Relaxed structures: Pm-3m Ca3PN(110) on I-42d CuInS2(110)

3 cells of Ca3PN(110) on 2 of CuInS2(110), with [1-11] along [1-10]; the film is strained by −3.5% and −4.5% in the plane and +2.2% along its normal. The learned potential PET-MAD placed the film on the substrate, for up to three pairs of terminations. DFT then relaxed up to 6 Å on each side of the interface, with the rest of the substrate held and the rest of the film rigid, and the same atoms of each slab alone.

The interface (63 Ca, 24 Cu, 24 In, 21 N, 21 P and 48 S atoms), relaxed in r2SCAN+rVV10:
201
Lattice="4.4591 6.3681 0 -9.0945 6.3681 0 0 0 60.48" pbc="T T F"
S 1.046 3.769 7.067
S -1.272 10.137 7.067
S -1.075 0.843 7.191
S -3.393 7.211 7.191
In -5.427 5.997 7.8
In 1.35 5.997 7.8
Cu -0.854 2.984 7.868
Cu -3.172 9.352 7.868
Cu -4.719 3.312 9.049
Cu 2.058 3.312 9.049
S -2.435 3.916 9.136
S -4.753 10.284 9.136
In -9.027 6.399 9.217
In -2.251 6.399 9.217
S -6.765 7.344 9.357
S 0.012 7.344 9.357
S -5.639 4.064 11.042
S 1.138 4.064 11.042
In -1.183 3.179 11.151
Cu -5.688 6.367 11.151
Cu 1.089 6.367 11.151
In -3.501 9.547 11.151
S -3.504 7.072 11.276
S 3.273 7.072 11.276
S -6.908 7.072 12.988
S -0.131 7.072 12.988
Cu 0 0 13.101
In -4.547 3.184 13.101
In 2.229 3.184 13.101
Cu -2.318 6.368 13.101
S -2.231 4.072 13.214
S -4.549 10.441 13.214
S -1.072 0.888 14.932
S -3.39 7.256 14.932
Cu -1.159 3.184 15.044
In -5.706 6.368 15.044
In 1.071 6.368 15.044
Cu -3.477 9.552 15.044
S 1.028 3.888 15.157
S -1.29 10.256 15.157
S -2.36 3.888 16.875
S -4.678 10.256 16.875
In 0 0 16.988
Cu -4.547 3.184 16.988
Cu 2.23 3.184 16.988
In -2.318 6.368 16.988
S -6.778 7.256 17.101
S -0.001 7.257 17.101
S -5.619 4.072 18.819
S 1.157 4.073 18.819
In -1.159 3.184 18.931
Cu -5.706 6.368 18.931
Cu 1.071 6.368 18.931
In -3.477 9.552 18.931
S -3.519 7.072 19.044
S 3.257 7.072 19.044
S -6.908 7.072 20.762
S -0.131 7.072 20.762
Cu 0 0 20.875
In -4.547 3.184 20.875
In 2.23 3.184 20.875
Cu -2.318 6.368 20.875
S -2.231 4.072 20.988
S -4.549 10.441 20.988
S -1.072 0.888 22.706
S -3.39 7.256 22.706
Cu -1.159 3.184 22.818
In -5.706 6.368 22.818
In 1.071 6.368 22.818
Cu -3.477 9.552 22.818
S 1.028 3.888 22.931
S -1.29 10.256 22.931
S -2.36 3.896 24.628
Cu -0.037 9.449 24.694
S -4.693 10.249 24.651
In -2.327 6.38 24.765
S -6.797 7.344 24.821
In -4.617 12.721 24.753
Cu 2.192 3.277 24.855
S 0.013 7.195 24.908
S -5.684 4.115 26.331
In -1.026 3.208 26.596
Cu -5.692 6.39 26.599
In -3.496 9.578 26.741
S 1.259 4.103 26.804
S 3.168 7.109 26.757
Cu 0.925 6.397 26.918
S -3.484 7.084 26.864
Cu -8.855 6.213 28.079
Cu -1.655 6.363 28.057
S -6.822 7 28.484
In -4.713 3.794 28.611
S -1.996 4.185 28.639
S 0.076 7.541 28.712
S -4.686 10.436 28.77
In 1.953 2.973 29.059
Ca 1.497 5.881 30.483
Ca -7.169 5.312 30.633
Ca -3.116 5.457 30.824
Ca -0.859 3.041 31.143
N 1.564 3.57 31.062
Ca -0.663 8.919 31.353
Ca -5.032 9.487 31.497
N -2.997 3.351 31.956
N -2.802 9.696 31.965
P 3.836 6.379 32.24
P -0.696 6.222 32.431
P -5.206 6.566 32.447
Ca -7.542 7.89 33.486
Ca 1.671 7.978 33.54
Ca 1.509 4.742 33.628
Ca -2.896 7.952 33.55
Ca -2.988 4.655 33.83
Ca -2.705 11.036 33.78
Ca 3.859 6.332 35.266
Ca -0.66 6.444 35.34
N 1.599 6.381 35.338
N -2.922 6.436 35.423
N -7.44 6.452 35.353
Ca -5.176 6.583 35.371
P -0.623 3.212 35.542
P -5.226 9.634 35.538
P -0.684 9.609 35.639
Ca -2.905 4.84 37.073
Ca 1.613 4.84 37.073
Ca -7.452 8.024 37.073
Ca -2.935 8.024 37.073
Ca 1.583 8.024 37.073
Ca -2.964 11.208 37.073
N -2.89 3.248 38.77
Ca -0.632 3.248 38.77
N 1.627 3.248 38.77
P -5.179 6.432 38.77
P -0.661 6.432 38.77
P 3.857 6.432 38.77
Ca -5.208 9.616 38.77
N -2.949 9.616 38.77
Ca -0.69 9.616 38.77
Ca -2.905 4.84 40.466
Ca 1.613 4.84 40.466
Ca -7.452 8.024 40.466
Ca -2.935 8.024 40.466
Ca 1.583 8.024 40.466
Ca -2.964 11.208 40.466
P -0.632 3.248 42.163
N -7.438 6.432 42.163
Ca -5.179 6.432 42.163
N -2.92 6.432 42.163
Ca -0.661 6.432 42.163
N 1.598 6.432 42.163
Ca 3.857 6.432 42.163
P -5.208 9.616 42.163
P -0.69 9.616 42.163
Ca -2.905 4.84 43.86
Ca 1.613 4.84 43.86
Ca -7.452 8.024 43.86
Ca -2.935 8.024 43.86
Ca 1.583 8.024 43.86
Ca -2.964 11.208 43.86
N -2.89 3.248 45.556
Ca -0.632 3.248 45.556
N 1.627 3.248 45.556
P -5.179 6.432 45.556
P -0.661 6.432 45.556
P 3.857 6.432 45.556
Ca -5.208 9.616 45.556
N -2.949 9.616 45.556
Ca -0.69 9.616 45.556
Ca -2.905 4.84 47.253
Ca 1.613 4.84 47.253
Ca -7.452 8.024 47.253
Ca -2.935 8.024 47.253
Ca 1.583 8.024 47.253
Ca -2.964 11.208 47.253
P -0.632 3.22 48.821
P -5.209 9.588 48.821
P -0.691 9.588 48.821
N -7.437 6.421 48.958
N -2.919 6.421 48.958
N 1.599 6.421 48.958
Ca -5.178 6.478 48.955
Ca -0.66 6.478 48.955
Ca 3.858 6.478 48.955
Ca -2.908 4.62 50.455
Ca 1.61 4.62 50.455
Ca -2.966 10.988 50.455
Ca -7.442 7.932 50.767
Ca -2.924 7.932 50.767
Ca 1.594 7.932 50.767
P -5.166 6.375 52.028
P -0.648 6.375 52.028
P 3.869 6.375 52.028
N -2.891 3.409 52.468
N 1.627 3.409 52.468
N -2.949 9.777 52.468
Ca -0.627 2.902 52.72
Ca -5.204 9.27 52.72
Ca -0.686 9.27 52.72
Ca -7.418 5.407 53.464
Ca -2.9 5.407 53.464
Ca 1.618 5.407 53.464

The strained slab of Pm-3m Ca3PN(110) alone (63 Ca, 21 N and 21 P atoms), relaxed in r2SCAN+rVV10:
105
Lattice="4.4591 6.3681 0 -9.0945 6.3681 0 0 0 35.84" pbc="T T F"
Ca -7.414 5.457 6.621
Ca -2.901 5.458 6.622
Ca 1.615 5.454 6.62
Ca -0.628 2.912 7.378
Ca -5.202 9.296 7.399
Ca -0.683 9.279 7.376
N -2.888 3.444 7.589
N 1.626 3.443 7.591
N -2.941 9.813 7.591
P -5.167 6.401 8.039
P -0.65 6.397 8.037
P 3.867 6.392 8.034
Ca -7.441 7.939 9.322
Ca -2.918 7.94 9.322
Ca 1.598 7.94 9.323
Ca -2.909 4.637 9.621
Ca 1.601 4.637 9.621
Ca -2.954 11.005 9.621
N -7.433 6.431 11.108
N -2.916 6.431 11.108
N 1.601 6.43 11.108
Ca -5.174 6.486 11.134
Ca -0.658 6.481 11.136
Ca 3.861 6.473 11.13
P -0.635 3.223 11.214
P -5.209 9.593 11.21
P -0.691 9.592 11.217
Ca -2.902 4.851 12.83
Ca 1.616 4.851 12.83
Ca -7.449 8.034 12.83
Ca -2.931 8.034 12.83
Ca 1.587 8.034 12.83
Ca -2.96 11.219 12.83
N -2.887 3.259 14.527
Ca -0.628 3.259 14.527
N 1.631 3.259 14.527
P -5.175 6.442 14.527
P -0.657 6.442 14.527
P 3.86 6.443 14.527
Ca -5.205 9.627 14.527
N -2.946 9.627 14.527
Ca -0.687 9.627 14.527
Ca -2.902 4.851 16.224
Ca 1.616 4.851 16.224
Ca -7.449 8.034 16.224
Ca -2.931 8.034 16.224
Ca 1.587 8.034 16.224
Ca -2.96 11.219 16.224
P -0.628 3.259 17.92
N -7.434 6.442 17.92
Ca -5.175 6.442 17.92
N -2.916 6.442 17.92
Ca -0.657 6.442 17.92
N 1.601 6.443 17.92
Ca 3.86 6.443 17.92
P -5.205 9.627 17.92
P -0.687 9.627 17.92
Ca -2.902 4.851 19.617
Ca 1.616 4.851 19.617
Ca -7.449 8.034 19.617
Ca -2.931 8.034 19.617
Ca 1.587 8.034 19.617
Ca -2.96 11.219 19.617
N -2.887 3.259 21.313
Ca -0.628 3.259 21.313
N 1.631 3.259 21.313
P -5.175 6.442 21.313
P -0.657 6.442 21.313
P 3.86 6.443 21.313
Ca -5.205 9.627 21.313
N -2.946 9.627 21.313
Ca -0.687 9.627 21.313
Ca -2.902 4.851 23.01
Ca 1.616 4.851 23.01
Ca -7.449 8.034 23.01
Ca -2.931 8.034 23.01
Ca 1.587 8.034 23.01
Ca -2.96 11.219 23.01
P -0.629 3.23 24.578
P -5.205 9.598 24.578
P -0.688 9.598 24.578
N -7.434 6.431 24.715
N -2.916 6.431 24.715
N 1.602 6.431 24.715
Ca -5.174 6.489 24.712
Ca -0.656 6.489 24.712
Ca 3.862 6.489 24.712
Ca -2.904 4.63 26.212
Ca 1.614 4.631 26.212
Ca -2.963 10.999 26.212
Ca -7.439 7.942 26.524
Ca -2.921 7.942 26.524
Ca 1.597 7.942 26.524
P -5.163 6.386 27.785
P -0.645 6.386 27.785
P 3.873 6.386 27.785
N -2.887 3.419 28.225
N 1.631 3.419 28.225
N -2.946 9.787 28.225
Ca -0.624 2.912 28.478
Ca -5.2 9.28 28.478
Ca -0.682 9.28 28.478
Ca -7.414 5.417 29.221
Ca -2.896 5.417 29.221
Ca 1.622 5.417 29.221
